Relaxed structures from a DFT study of Ta on Si's site in Si (Fd-3m)

They can include metastable forms and reference structures, such as a clean host or a free molecule. Learned potentials proposed many of the starting structures, and made any amorphous part.

A periodic cell (Si255Ta, charge +1), relaxed in r2SCAN:
256
Lattice="-10.8885 10.8885 10.8885 10.8885 -10.8885 10.8885 10.8885 10.8885 -10.8885" pbc="T T T"
Si 9.529 9.524 -9.522
Si 10.889 8.16 -8.16
Si 8.167 10.886 -8.163
Si 6.812 9.521 -6.799
Si 12.239 9.525 -6.793
Si 9.526 12.247 -6.798
Si 6.793 14.959 -6.793
Si 5.442 5.458 -5.43
Si 8.175 8.159 -5.435
Si 13.607 8.154 -5.448
Si 5.452 10.887 -5.439
Si 10.873 10.884 -5.425
Si 8.166 13.606 -5.436
Si 4.083 4.094 -4.072
Si 6.807 6.815 -4.064
Si 12.249 6.78 -4.098
Si 4.083 9.532 -4.077
Si 9.504 9.526 -4.052
Si 6.804 12.246 -4.068
Si 4.081 14.961 -4.068
Si 13.619 5.374 -2.792
Si 5.442 2.736 -2.708
Si 8.174 5.445 -2.721
Si 5.457 8.205 -2.698
Si 10.887 8.151 -2.727
Si 2.738 10.897 -2.704
Si 8.129 10.886 -2.672
Si 5.443 13.601 -2.706
Si 2.725 16.328 -2.711
Si 4.085 1.364 -1.354
Si 1.36 4.074 -1.359
Si 6.807 4.102 -1.351
Si 12.249 4.068 -1.386
Si 17.679 4.07 -1.374
Si 4.119 6.801 -1.365
Si 9.518 6.812 -1.354
Si 14.965 6.761 -1.405
Si 12.252 9.515 -1.373
Si 4.086 17.688 -1.35
Si 6.74 9.565 -1.255
Si 4.096 12.247 -1.317
Si 1.362 14.977 -1.338
Si 0.007 -0.003 0.01
Si 5.443 0.002 0.008
Si 10.889 0.006 -0.006
Si 2.724 2.723 0.009
Si 8.175 2.73 -0.007
Si 13.607 2.718 -0.012
Si 19.04 2.708 -0.009
Si 10.887 5.438 -0.016
Si 16.326 5.432 -0.013
Si 5.457 5.468 0.038
Si 2.721 8.147 -0.021
Si 13.612 8.136 -0.03
Si 8.157 8.181 0.015
Si 2.712 13.594 0.019
Si -0.007 16.339 0.006
Si 5.449 16.322 0.003
Si 5.38 10.94 0.172
Si 1.318 6.741 1.34
Si 12.252 6.793 1.349
Si 6.884 12.298 1.346
Si 4.081 -1.362 1.37
Si 9.53 -1.356 1.358
Si 14.97 -1.353 1.361
Si 1.363 1.36 1.369
Si 6.812 1.367 1.355
Si 12.24 1.374 1.358
Si 17.688 1.351 1.361
Si 4.083 4.089 1.365
Si 9.504 4.114 1.36
Si 14.968 4.075 1.356
Si 6.74 6.91 1.398
Si 9.539 9.53 1.364
Si 1.405 12.199 1.411
Si 4.102 14.951 1.372
Si 1.364 17.688 1.369
Ta 1.501 9.658 1.492
Si 3.992 10.185 2.019
Si 10.896 -2.712 2.719
Si 16.332 -2.715 2.724
Si 2.717 -0.002 2.733
Si 8.167 0.003 2.72
Si 13.606 0.011 2.72
Si -0.002 2.72 2.726
Si 5.451 2.727 2.72
Si 10.873 2.74 2.718
Si 16.329 2.716 2.719
Si 13.61 5.436 2.718
Si 2.738 5.463 2.73
Si 8.129 5.494 2.719
Si -0.092 8.066 2.739
Si 10.9 8.16 2.715
Si 8.189 10.894 2.728
Si -0.017 13.581 2.686
Si 5.517 13.616 2.713
Si -2.73 16.336 2.729
Si 2.727 16.312 2.713
Si 5.38 8.338 2.773
Si 4.239 11.997 3.831
Si 1.406 9.578 4.033
Si 1.386 14.907 4.047
Si 9.537 -4.075 4.077
Si 14.974 -4.076 4.086
Si 6.799 -1.361 4.073
Si 12.252 -1.353 4.083
Si 4.086 1.365 4.078
Si 9.525 1.368 4.08
Si 14.975 1.356 4.088
Si 1.365 4.09 4.076
Si 6.803 4.098 4.079
Si 12.255 4.073 4.085
Si 4.096 6.849 4.08
Si 9.547 6.795 4.081
Si 14.965 6.796 4.086
Si 6.884 9.511 4.131
Si -1.367 12.248 4.082
Si -4.089 14.978 4.092
Si -1.349 17.676 4.089
Si 4.079 17.681 4.078
Si -1.428 6.754 4.156
Si 2.781 13.413 5.247
Si 8.151 -2.731 5.429
Si 13.612 -2.713 5.445
Si 5.44 -0.004 5.438
Si 10.886 0.004 5.442
Si 2.727 2.727 5.437
Si 8.165 2.73 5.439
Si 13.616 2.715 5.449
Si 10.902 5.437 5.444
Si 5.443 5.46 5.435
Si 2.713 8.185 5.428
Si 13.612 8.162 5.449
Si -0.016 10.853 5.416
Si -2.728 13.611 5.445
Si 0.023 16.289 5.422
Si 5.438 16.31 5.43
Si 0.021 5.437 5.464
Si 16.323 5.437 5.452
Si 8.223 8.147 5.47
Si -2.755 8.184 5.468
Si -5.452 10.896 5.452
Si 5.518 10.879 5.45
Si 1.387 12.213 6.741
Si 4.072 14.86 6.694
Si 6.791 -4.097 6.792
Si 12.249 -4.081 6.796
Si 4.079 -1.367 6.797
Si 9.506 -1.359 6.783
Si 1.366 1.362 6.796
Si 6.792 1.373 6.793
Si 12.253 1.353 6.811
Si -1.362 4.08 6.812
Si 4.081 4.098 6.795
Si 9.526 4.089 6.802
Si -4.099 6.797 6.818
Si 1.363 6.828 6.811
Si 6.815 6.806 6.802
Si 12.254 6.8 6.814
Si -6.807 9.525 6.81
Si -1.37 9.527 6.814
Si 4.103 9.537 6.785
Si 9.557 9.526 6.823
Si -4.089 12.258 6.812
Si 6.835 12.251 6.818
Si -1.356 14.964 6.798
Si 8.148 -5.464 8.147
Si 10.843 -2.746 8.133
Si 8.143 -0.008 8.149
Si 2.728 10.879 8.146
Si 0.023 13.588 8.123
Si 5.439 13.596 8.144
Si 13.594 -5.432 8.179
Si 5.437 -2.736 8.154
Si 2.721 -0.004 8.158
Si 0.014 2.721 8.159
Si 5.434 2.729 8.159
Si 10.909 2.741 8.159
Si -2.72 5.447 8.169
Si 8.168 5.447 8.17
Si 2.725 5.455 8.163
Si -5.45 8.168 8.177
Si -0.006 8.172 8.173
Si 5.449 8.168 8.156
Si 10.905 8.165 8.182
Si -8.162 10.889 8.174
Si -2.729 10.895 8.17
Si 8.184 10.883 8.174
Si 9.536 -9.533 9.536
Si 9.502 -4.104 9.507
Si 6.786 -1.362 9.519
Si 12.206 -1.382 9.462
Si -1.341 1.359 9.518
Si 4.076 1.363 9.519
Si 9.46 1.433 9.476
Si -4.073 4.08 9.529
Si 1.365 4.091 9.523
Si 6.789 4.095 9.519
Si -1.361 6.808 9.533
Si 4.086 6.816 9.523
Si 9.527 6.81 9.531
Si -9.516 9.526 9.541
Si -4.085 9.53 9.533
Si 1.364 9.535 9.522
Si 6.807 9.528 9.524
Si 4.08 12.244 9.515
Si -1.349 12.255 9.51
Si 10.796 0.015 10.787
Si 10.843 -5.477 10.865
Si 8.142 -2.748 10.863
Si 0.011 -0.007 10.882
Si 5.43 -0.002 10.883
Si -2.665 2.748 10.87
Si 2.723 2.726 10.885
Si 8.133 2.746 10.906
Si 0.017 5.459 10.888
Si 5.439 5.454 10.89
Si -8.162 8.162 10.9
Si -2.724 8.168 10.892
Si 2.727 8.177 10.885
Si 8.164 8.169 10.891
Si 5.441 10.887 10.882
Si 6.786 -4.091 12.25
Si 4.073 -1.379 12.232
Si 9.472 -1.374 12.237
Si 1.367 1.359 12.243
Si 6.784 1.359 12.248
Si -1.331 4.101 12.249
Si 4.082 4.088 12.248
Si 9.518 4.091 12.249
Si 1.373 6.819 12.248
Si 9.507 -6.827 12.252
Si -4.081 6.802 12.251
Si 6.803 6.81 12.252
Si 8.144 -5.462 13.603
Si 5.43 -2.728 13.609
Si 2.723 -0.008 13.603
Si 8.148 0.008 13.619
Si 0.014 2.724 13.609
Si 5.436 2.729 13.618
Si -2.704 5.452 13.605
Si 2.727 5.452 13.612
Si -5.448 8.159 13.609
Si 1.367 -1.368 14.97
Si 6.784 -1.362 14.971
Si -1.339 1.362 14.973
Si 4.078 1.361 14.972
Si -4.054 4.096 14.973
Si 1.369 4.086 14.97
Si 0.014 -0.003 16.335
Si -2.706 2.719 16.33
Si 2.722 2.729 16.34
Si 0.001 5.443 16.326
Si 1.369 1.359 17.697
Si -1.353 4.079 17.69
Si 0.001 2.716 19.054

A periodic cell (Si255Ta, charge +1), relaxed in HSE06:
256
Lattice="-10.8781 10.8781 10.8781 10.8781 -10.8781 10.8781 10.8781 10.8781 -10.8781" pbc="T T T"
Si 6.801 9.521 -6.797
Si 12.239 9.5 -6.814
Si 9.516 12.232 -6.807
Si 10.869 10.847 -5.466
Si 8.148 13.587 -5.452
Si 5.465 5.431 -5.409
Si 8.158 8.153 -5.439
Si 13.597 8.151 -5.44
Si 5.437 10.876 -5.439
Si 4.08 4.078 -4.072
Si 9.522 4.079 -4.077
Si 6.813 6.8 -4.061
Si 12.239 6.794 -4.08
Si 4.082 9.522 -4.07
Si 9.517 9.511 -4.081
Si 6.795 12.235 -4.079
Si 5.439 2.719 -2.714
Si 10.883 2.72 -2.721
Si 2.72 5.44 -2.714
Si 8.168 5.436 -2.709
Si 13.611 5.435 -2.733
Si 5.44 8.158 -2.712
Si 10.878 8.153 -2.72
Si 2.719 10.879 -2.712
Si 8.151 10.868 -2.723
Si 5.428 13.59 -2.723
Si 4.06 1.374 -1.362
Si 9.517 1.367 -1.361
Si 6.798 4.081 -1.356
Si 12.244 4.081 -1.367
Si 17.675 4.075 -1.363
Si 4.079 6.8 -1.356
Si 9.521 6.799 -1.353
Si 14.957 6.794 -1.361
Si 1.361 9.519 -1.356
Si 6.797 9.518 -1.354
Si 12.239 9.511 -1.361
Si 4.079 12.237 -1.354
Si 9.507 12.225 -1.362
Si 6.786 14.947 -1.362
Si 1.36 14.96 -1.353
Si 4.072 17.678 -1.361
Si 5.408 0.026 0.008
Si 10.872 0.01 0.005
Si 2.709 2.729 0.003
Si 8.157 2.723 0.003
Si 13.599 2.72 -0.006
Si 19.027 2.71 -0.002
Si 0.001 5.44 0.002
Si 5.439 5.442 0.003
Si 10.879 5.437 -0.001
Si 16.317 5.436 -0.003
Si 2.733 8.172 0.004
Si 8.159 8.16 0.004
Si 13.598 8.153 -0.001
Si 0.002 10.879 0.003
Si 5.475 10.914 0.003
Si 2.721 13.599 0.004
Si 2.714 19.037 -0.001
Si 6.863 12.302 1.335
Si 4.072 -1.359 1.36
Si 9.512 -1.336 1.366
Si 17.662 1.345 1.358
Si 1.356 1.359 1.358
Si 6.792 1.368 1.361
Si 12.238 1.367 1.36
Si 4.077 4.083 1.36
Si 9.513 4.082 1.364
Si 14.955 4.079 1.356
Si 1.366 6.806 1.358
Si 6.797 6.802 1.364
Si 12.231 6.799 1.357
Si -1.356 9.516 1.36
Si 4.101 9.541 1.36
Si 9.52 9.524 1.358
Si 1.362 12.236 1.364
Si -1.357 14.953 1.364
Si 4.085 14.959 1.358
Si 1.36 17.67 1.357
Si 5.428 -2.716 2.727
Si 16.324 -2.727 2.726
Si 2.714 0 2.72
Si 8.148 0.013 2.73
Si 13.59 0.007 2.726
Si 19.034 -0.004 2.714
Si -0.004 2.718 2.716
Si 5.435 2.725 2.722
Si 10.874 2.723 2.721
Si 16.313 2.717 2.714
Si 2.721 5.445 2.719
Si 8.149 5.441 2.729
Si 13.587 5.436 2.71
Si 0.005 8.16 2.719
Si 5.443 8.168 2.724
Si 10.874 8.16 2.718
Si -2.714 10.874 2.722
Si 2.729 10.883 2.724
Si 8.172 10.906 2.705
Si 0.001 13.588 2.729
Si 5.467 13.612 2.705
Si -2.717 16.314 2.721
Si 2.721 16.313 2.718
Si -0.003 19.026 2.71
Si 10.84 -2.64 2.806
Si 9.507 -4.078 4.092
Si 15.002 -4.071 4.128
Si 6.795 -1.361 4.082
Si 12.246 -1.315 4.128
Si 4.081 1.358 4.077
Si 9.516 1.368 4.085
Si 14.96 1.362 4.081
Si 1.36 4.079 4.072
Si 6.784 4.081 4.094
Si 12.234 4.081 4.079
Si 17.671 4.078 4.071
Si -1.361 6.8 4.072
Si 4.077 6.802 4.084
Si 9.513 6.802 4.081
Si 14.938 6.8 4.065
Si 1.363 9.516 4.084
Si 6.809 9.537 4.069
Si 12.232 9.518 4.08
Si -1.358 12.223 4.094
Si 4.098 12.248 4.069
Si -4.071 14.956 4.085
Si 1.362 14.953 4.081
Si -1.358 17.674 4.079
Si 4.079 17.671 4.08
Si 10.883 -5.433 5.441
Si 8.151 -2.716 5.45
Si 5.437 0 5.441
Si 2.712 2.713 5.432
Si 8.155 2.725 5.443
Si 13.592 2.719 5.439
Si -0.006 5.434 5.429
Si 10.874 5.442 5.438
Si 16.286 5.431 5.413
Si -2.726 8.152 5.432
Si 2.718 8.157 5.449
Si 8.154 8.168 5.434
Si 13.59 8.158 5.438
Si -5.44 10.876 5.441
Si 5.444 10.883 5.434
Si -2.714 13.595 5.443
Si 2.729 13.593 5.434
Si 0.002 16.314 5.438
Si 13.6 -2.716 5.454
Si 10.869 0.026 5.47
Si 5.416 5.44 5.461
Si 0.001 10.856 5.461
Si 6.797 -4.085 6.799
Si 12.239 -4.078 6.806
Si 4.082 -1.369 6.795
Si 9.517 -1.359 6.806
Si 1.368 1.311 6.754
Si 6.801 1.358 6.796
Si 12.239 1.374 6.817
Si -1.366 4.073 6.775
Si 4.053 4.059 6.825
Si 9.518 4.083 6.801
Si 14.95 4.078 6.798
Si -4.128 6.807 6.754
Si 1.345 6.785 6.804
Si 6.793 6.802 6.801
Si 12.233 6.8 6.799
Si -1.381 9.493 6.824
Si 4.081 9.52 6.797
Si 9.518 9.541 6.777
Si -4.081 12.24 6.796
Si 1.363 12.233 6.801
Si 6.809 12.248 6.78
Si 4.101 14.957 6.777
Si -0.038 2.633 8.079
Si -2.806 5.401 8.079
Si 10.874 8.172 8.145
Si 8.154 10.883 8.149
Si 5.443 13.593 8.149
Si 10.874 -8.157 8.157
Si 8.159 -5.443 8.157
Si 5.44 -2.727 8.159
Si 10.878 -2.719 8.164
Si 2.722 -0.015 8.155
Si 8.158 0 8.164
Si 5.445 2.713 8.166
Si 10.875 2.729 8.169
Si 2.673 5.429 8.204
Si 8.158 5.445 8.157
Si 13.592 5.44 8.158
Si -0.011 8.113 8.204
Si -5.454 8.162 8.155
Si 5.429 8.157 8.16
Si -2.726 10.885 8.165
Si 2.718 10.868 8.16
Si 12.231 -6.796 9.518
Si 9.521 -4.086 9.518
Si 6.813 -1.378 9.517
Si 4.123 1.311 9.51
Si 9.52 1.359 9.522
Si 1.382 3.82 9.495
Si 6.805 4.079 9.518
Si -1.619 6.822 9.495
Si 4.074 6.785 9.533
Si 9.519 6.806 9.511
Si 1.345 9.513 9.533
Si 6.793 9.516 9.515
Si 12.233 9.519 9.517
Si -4.128 9.563 9.51
Si 4.077 12.233 9.515
Si 9.513 12.236 9.515
Ta 0.477 5.916 10.401
Si 8.168 -2.73 10.881
Si 0.005 -0.002 10.872
Si 5.465 -0.031 10.886
Si 2.799 2.633 10.916
Si 8.161 2.718 10.881
Si -2.62 2.82 10.863
Si -5.441 5.445 10.872
Si 5.449 5.434 10.883
Si 10.875 5.44 10.877
Si 2.674 8.113 10.889
Si -2.806 8.238 10.916
Si 8.158 8.16 10.872
Si 5.416 10.856 10.877
Si 10.874 10.879 10.875
Si -1.106 4.333 11.984
Si 9.514 -6.803 12.235
Si 6.798 -4.083 12.236
Si 4.08 -1.367 12.239
Si 1.361 1.347 12.248
Si 6.807 1.354 12.239
Si 4.102 4.073 12.244
Si -4.093 6.801 12.249
Si 6.805 6.8 12.238
Si 9.518 9.516 12.234
Si 4.053 9.493 12.258
Si 1.383 6.822 12.496
Si 0.015 2.82 13.497
Si -2.62 5.454 13.497
Si 8.157 -5.443 13.594
Si 5.439 -2.725 13.598
Si 2.723 -0.011 13.605
Si 5.452 2.709 13.608
Si 2.799 5.401 13.684
Si -1.335 1.424 14.893
Si -4.015 4.104 14.893
Si 6.797 -1.357 14.955
Si 4.078 1.357 14.96
Si 1.361 4.069 14.97
Si -0.004 0.036 16.281
Si -2.706 2.734 16.289
Si 2.723 2.712 16.328
Si -5.403 5.436 16.281
Si 4.069 -1.356 17.673
Si 1.354 1.359 17.677
Si -1.358 4.081 17.671
Si 2.712 0.001 19.037

A periodic cell (Si255Ta, net moment 1 μB), relaxed in HSE06:
256
Lattice="-10.8781 10.8781 10.8781 10.8781 -10.8781 10.8781 10.8781 10.8781 -10.8781" pbc="T T T"
Si 9.516 9.518 -9.517
Si 10.879 8.16 -8.159
Si 9.521 6.801 -6.8
Si 5.437 5.437 -5.436
Si 8.156 8.157 -5.442
Si 13.597 8.157 -5.442
Si 10.876 10.878 -5.442
Si 8.155 13.599 -5.442
Si 9.518 4.079 -4.079
Si 6.798 6.798 -4.079
Si 12.236 6.796 -4.086
Si 4.078 9.518 -4.08
Si 9.514 9.517 -4.086
Si 6.787 12.239 -4.091
Si 4.079 14.957 -4.076
Si 4.079 4.102 -4.047
Si 5.441 2.722 -2.709
Si 10.878 2.719 -2.72
Si 16.316 2.72 -2.719
Si 8.159 5.44 -2.719
Si 13.595 5.422 -2.74
Si 2.717 5.456 -2.699
Si 5.437 8.158 -2.72
Si 10.875 8.156 -2.728
Si 2.719 10.878 -2.72
Si 8.141 10.876 -2.74
Si 5.439 13.597 -2.719
Si 2.721 16.301 -2.699
Si 4.08 1.361 -1.353
Si 14.956 1.36 -1.359
Si 20.392 1.361 -1.353
Si 1.358 4.083 -1.353
Si 6.801 4.082 -1.354
Si 12.238 4.079 -1.363
Si 9.519 6.8 -1.361
Si 14.958 6.776 -1.392
Si 1.359 9.52 -1.359
Si 6.797 9.518 -1.363
Si 12.236 9.517 -1.375
Si 4.079 12.237 -1.359
Si 9.494 12.238 -1.393
Si 4.08 17.674 -1.353
Si 1.358 20.395 -1.353
Si 9.529 1.361 -1.347
Si 4.08 6.81 -1.348
Si 1.358 14.947 -1.348
Si -0.002 0 0.004
Si 5.441 0 0.004
Si 10.885 -0.001 0.007
Si 16.31 0.001 0.007
Si 2.719 2.721 0.004
Si 8.161 2.72 0.004
Si 13.597 2.721 -0.001
Si -0.002 5.441 0.004
Si 5.439 5.442 0.004
Si 10.879 5.439 -0.002
Si 13.594 8.127 -0.044
Si 2.718 8.166 0.007
Si 8.158 8.16 -0.002
Si 5.44 10.878 -0.001
Si 10.845 10.875 -0.045
Si 2.72 13.591 0.007
Si -0.001 16.314 0.004
Si 4.079 -1.359 1.361
Si 9.521 -1.36 1.362
Si 14.954 -1.361 1.363
Si 1.36 1.359 1.361
Si 6.8 1.36 1.361
Si 12.241 1.361 1.363
Si 17.674 1.36 1.362
Si -1.357 4.077 1.361
Si 4.079 4.081 1.361
Si 9.52 4.081 1.361
Si 14.957 4.081 1.358
Si 1.359 6.802 1.362
Si 6.8 6.801 1.361
Si 12.244 6.797 1.355
Si 4.08 9.522 1.362
Si 9.516 9.525 1.355
Si 1.358 12.235 1.362
Si 6.8 12.238 1.358
Si -1.361 14.955 1.36
Si 4.08 14.955 1.362
Si 1.359 17.675 1.361
Si 5.437 -2.718 2.72
Si 10.88 -2.721 2.72
Si 16.315 -2.721 2.72
Si 2.719 0 2.72
Si 8.161 0 2.72
Si 13.597 0 2.72
Si 19.034 0 2.72
Si 0.001 2.718 2.72
Si 5.437 2.718 2.719
Si 10.88 2.721 2.72
Si 16.315 2.721 2.72
Si -2.714 5.434 2.721
Si 2.719 5.441 2.72
Si 8.153 5.434 2.719
Si 13.597 5.439 2.72
Si 10.862 8.143 2.705
Si -0.002 8.161 2.72
Si 5.44 8.161 2.72
Si -2.719 10.878 2.72
Si 2.719 10.878 2.72
Si 8.158 10.878 2.72
Si -0.002 13.596 2.72
Si 5.44 13.596 2.72
Si -2.715 16.322 2.719
Si 2.719 16.315 2.72
Si 9.52 -4.081 4.079
Si 14.957 -4.081 4.081
Si 1.36 -1.359 4.078
Si 6.8 -1.36 4.078
Si 12.241 -1.361 4.077
Si 17.674 -1.36 4.078
Si -1.362 1.36 4.078
Si 4.079 1.359 4.078
Si 9.521 1.36 4.078
Si 14.954 1.361 4.077
Si 1.359 4.081 4.078
Si 6.796 4.077 4.078
Si 12.238 4.081 4.081
Si -1.361 6.801 4.079
Si 4.08 6.802 4.078
Si 9.509 6.791 4.078
Si 14.951 6.797 4.084
Si -4.078 9.525 4.085
Si 1.358 9.522 4.077
Si 6.8 9.519 4.081
Si -1.361 12.238 4.081
Si 4.08 12.234 4.077
Si 9.516 12.231 4.085
Si -4.071 14.965 4.078
Si 1.359 14.955 4.078
Si 12.156 9.438 4.181
Si 10.879 -5.439 5.441
Si 8.161 -2.72 5.436
Si 13.597 -2.721 5.44
Si 5.441 0 5.436
Si 10.885 0.001 5.432
Si 16.31 -0.001 5.432
Si 2.72 2.721 5.436
Si 8.161 2.721 5.436
Si 13.598 2.721 5.44
Si -5.441 5.439 5.441
Si -0.001 5.442 5.436
Si 5.44 5.441 5.436
Si 10.88 5.441 5.442
Si -2.72 8.16 5.441
Si 2.72 8.166 5.433
Si 8.16 8.161 5.442
Si -0.001 10.878 5.44
Si 5.44 10.879 5.44
Si -2.721 13.596 5.442
Si 2.718 13.591 5.433
Si -0.001 16.315 5.436
Si 5.439 16.314 5.436
Si 13.601 8.127 5.484
Si -5.407 10.875 5.485
Si 10.845 10.881 5.484
Si 9.519 -6.8 6.8
Si 6.801 -4.082 6.793
Si 12.238 -4.078 6.802
Si 4.08 -1.361 6.792
Si 9.529 -1.361 6.787
Si 1.358 1.361 6.792
Si 6.802 1.361 6.792
Si 12.239 1.36 6.798
Si -1.363 4.082 6.793
Si 4.08 4.083 6.792
Si 9.518 4.08 6.799
Si -4.081 6.8 6.8
Si 1.358 6.81 6.787
Si 6.799 6.799 6.799
Si 12.237 6.776 6.831
Si -6.797 9.517 6.815
Si -1.359 9.519 6.803
Si 4.079 9.519 6.799
Si 9.494 9.518 6.832
Si -4.055 12.239 6.832
Si 1.359 12.237 6.799
Si 6.797 12.238 6.803
Si 4.08 14.947 6.787
Si 5.441 -2.722 8.148
Si 2.719 0 8.148
Si 8.176 0.002 8.138
Si -0.003 2.722 8.148
Si 5.441 2.722 8.15
Si 2.721 5.456 8.138
Si 10.875 -8.156 8.168
Si 8.159 -5.44 8.158
Si 10.878 -2.718 8.159
Si 10.879 2.72 8.158
Si -2.72 5.44 8.158
Si 8.158 5.439 8.16
Si -5.437 8.156 8.168
Si 0.001 8.159 8.159
Si 5.439 8.16 8.159
Si 10.875 8.156 8.169
Si -8.159 10.878 8.169
Si -2.702 10.876 8.18
Si 2.719 10.878 8.159
Si 8.141 10.88 8.18
Si 6.798 -6.798 9.519
Si 9.518 -4.079 9.519
Si 6.823 -1.36 9.485
Si 4.081 1.361 9.503
Si 9.519 1.36 9.515
Si -4.079 4.079 9.519
Si 1.359 4.102 9.486
Si 6.797 4.078 9.517
Si -1.36 6.798 9.519
Si 4.079 6.8 9.515
Si 9.515 6.796 9.524
Si -4.076 9.517 9.525
Si 1.361 9.518 9.519
Si 6.787 9.517 9.531
Si 5.471 0.003 10.833
Si 2.723 2.751 10.834
Si 8.156 -8.157 10.882
Si 5.437 -5.437 10.876
Si 8.157 -2.717 10.876
Si 10.877 0.001 10.877
Si -2.719 2.717 10.876
Si 8.158 2.718 10.877
Si -5.438 5.437 10.882
Si 0.002 5.437 10.876
Si 5.437 5.439 10.877
Si -8.159 8.157 10.882
Si -2.717 8.157 10.882
Si 2.72 8.157 10.877
Si 8.155 8.158 10.882
Si 4.161 -1.441 12.136
Si 1.277 1.441 12.136
Si 6.807 -4.087 12.239
Si 9.517 -1.359 12.236
Si 6.8 1.353 12.233
Si -1.369 4.088 12.239
Si 4.072 4.081 12.233
Si -4.082 6.802 12.239
Si 1.36 6.797 12.236
Si 6.796 6.797 12.239
Si 5.455 -2.735 13.612
Ta 2.72 0 13.598
Si -0.016 2.735 13.612
Si 5.454 2.734 13.583
Si -2.725 5.444 13.599
Si 2.719 5.439 13.598
Si 6.796 -6.797 14.957
Si -4.078 4.077 14.957
Si 1.366 4.081 14.963
Si -6.799 6.797 14.956
Si 4.161 1.44 15.06
Si -2.72 2.718 16.319
Si 2.716 2.751 16.362
Si 1.358 1.361 17.693
